Relaxed structures from a DFT study of these cases:
- solid Ru(C14H20Si2) (C14H20Si2 has SMILES C[Si](C)(c1ccc[cH-]1)[Si](C)(C)[c-]1cccc1); molecular crystal, 4 formula units per primitive cell, hypothetical packing copied from the Os analogue
- gaseous Ru(C14H20Si2) (C14H20Si2 has SMILES C[Si](C)(c1ccc[cH-]1)[Si](C)(C)[c-]1cccc1); 4 formula units per primitive cell, hypothetical packing copied from the Os analogue

They can include metastable forms, forms that only their symmetry keeps from distorting, and reference structures, such as a clean host or a free molecule. Many lattices were held, and may come from another functional.

The crystal (Ru(C14H20Si2)), relaxed in rev-vdW-DF2 with the lattice free:
{"group": "P2_1/c", "cell": {"a": 12.217, "b": 8.371, "c": 15.726, "beta": 117.41}, "sites": [["C", "4e", 0.0393, 0.5932, 0.3255], ["C", "4e", 0.0986, 0.1414, 0.6235], ["C", "4e", 0.1457, 0.6658, 0.6206], ["C", "4e", 0.164, 0.0051, 0.121], ["C", "4e", 0.2011, 0.1031, 0.4292], ["C", "4e", 0.2247, 0.7446, 0.5887], ["C", "4e", 0.255, 0.0288, 0.0874], ["C", "4e", 0.2927, 0.6241, 0.5682], ["C", "4e", 0.3511, 0.1408, 0.8847], ["C", "4e", 0.3736, 0.6662, 0.8659], ["C", "4e", 0.3847, 0.0045, 0.3574], ["C", "4e", 0.4632, 0.7461, 0.8457], ["C", "4e", 0.4686, 0.1257, 0.6748], ["C", "4e", 0.4841, 0.0277, 0.333], ["H", "4e", 0.025, 0.1445, 0.5488], ["H", "4e", 0.031, 0.0246, 0.7915], ["H", "4e", 0.074, 0.6781, 0.2897], ["H", "4e", 0.078, 0.0449, 0.6616], ["H", "4e", 0.0828, 0.7257, 0.6418], ["H", "4e", 0.1087, 0.5833, 0.4012], ["H", "4e", 0.1347, 0.1925, 0.4292], ["H", "4e", 0.1529, 0.5128, 0.9085], ["H", "4e", 0.1854, 0.1099, 0.6222], ["H", "4e", 0.2303, 0.6273, 0.08], ["H", "4e", 0.2762, 0.0918, 0.503], ["H", "4e", 0.2865, 0.0418, 0.8741], ["H", "4e", 0.2898, 0.1437, 0.078], ["H", "4e", 0.3069, 0.725, 0.8834], ["H", "4e", 0.3592, 0.6445, 0.5413], ["H", "4e", 0.3934, 0.147, 0.6924], ["H", "4e", 0.4004, 0.1144, 0.8426], ["H", "4e", 0.4197, 0.1446, 0.9611], ["H", "4e", 0.4778, 0.6256, 0.3464], ["H", "4e", 0.4822, 0.6422, 0.1787], ["Ru", "4e", 0.3363, 0.6081, 0.7199], ["Si", "4e", 0.1138, 0.1593, 0.1841], ["Si", "4e", 0.2679, 0.1616, 0.3469]]}

A free molecule (14 C, 20 H, 1 Ru and 2 Si atoms), relaxed in rev-vdW-DF2:
37
pbc="F F F"
H 1.905 -2.762 2.078
H 0.179 -2.882 1.651
H 0.658 -2.136 3.19
H 2.144 0.663 3.184
H 3.359 -0.024 2.072
H 2.49 1.471 1.641
H -0.695 2.17 3.16
H -1.929 2.784 2.026
H -0.198 2.899 1.618
H -3.383 0.046 2.032
H -2.181 -0.629 3.166
H -2.51 -1.454 1.627
H 1.104 -2.131 -3.622
H 2.377 0.267 -3.628
H -2.335 -0.305 -3.652
H -1.062 2.093 -3.658
H 0.531 -2.77 -1.057
H 2.59 1.108 -1.066
H -2.578 -1.119 -1.084
H -0.519 2.759 -1.093
C 0.935 -2.239 2.129
C 2.383 0.487 2.123
C -0.96 2.262 2.094
C -2.407 -0.464 2.1
C 1.334 -1.526 -2.749
C 2.006 -0.26 -2.752
C -1.974 0.231 -2.778
C -1.302 1.497 -2.78
C 1.04 -1.865 -1.386
C 2.125 0.178 -1.39
C -2.109 -0.193 -1.413
C -1.024 1.85 -1.417
C 1.518 -0.807 -0.521
C -1.512 0.802 -0.548
Si 1.042 -0.551 1.289
Si -1.057 0.564 1.271
Ru 0.011 -0.01 -1.861

A free molecule (14 C, 20 H, 1 Ru and 2 Si atoms), relaxed in rev-vdW-DF2:
37
pbc="F F F"
H 1.198 -1.766 2.916
H 2.189 -0.36 3.37
H 2.889 -1.659 2.367
H 3.078 1.691 1.144
H 3.733 0.349 0.175
H 2.548 1.473 -0.539
H 0.338 3.392 1.199
H 0.142 2.828 2.874
H -1.281 3.361 1.94
H -1.371 0.115 3.428
H -1.975 -0.867 2.074
H -2.749 0.692 2.46
H -1.025 -3.527 -2.07
H 0.771 -2.267 -3.667
H -3.235 -0.341 -2.932
H -1.192 1.18 -3.868
H -0.624 -2.686 0.469
H 2.279 -0.646 -2.117
H -3.156 -0.282 -0.231
H 0.148 2.182 -1.744
C 1.974 -1.072 2.557
C 2.824 0.938 0.382
C -0.32 2.823 1.874
C -1.782 0.165 2.407
C -0.279 -2.803 -1.75
C 0.67 -2.14 -2.592
C -2.507 0.195 -2.328
C -1.428 0.997 -2.822
C -0.058 -2.359 -0.402
C 1.475 -1.289 -1.765
C -2.468 0.237 -0.896
C -0.724 1.531 -1.691
C 1.031 -1.404 -0.391
C -1.355 1.062 -0.475
Si 1.422 -0.175 0.989
Si -0.586 1.059 1.251
Ru -0.595 -0.63 -1.594
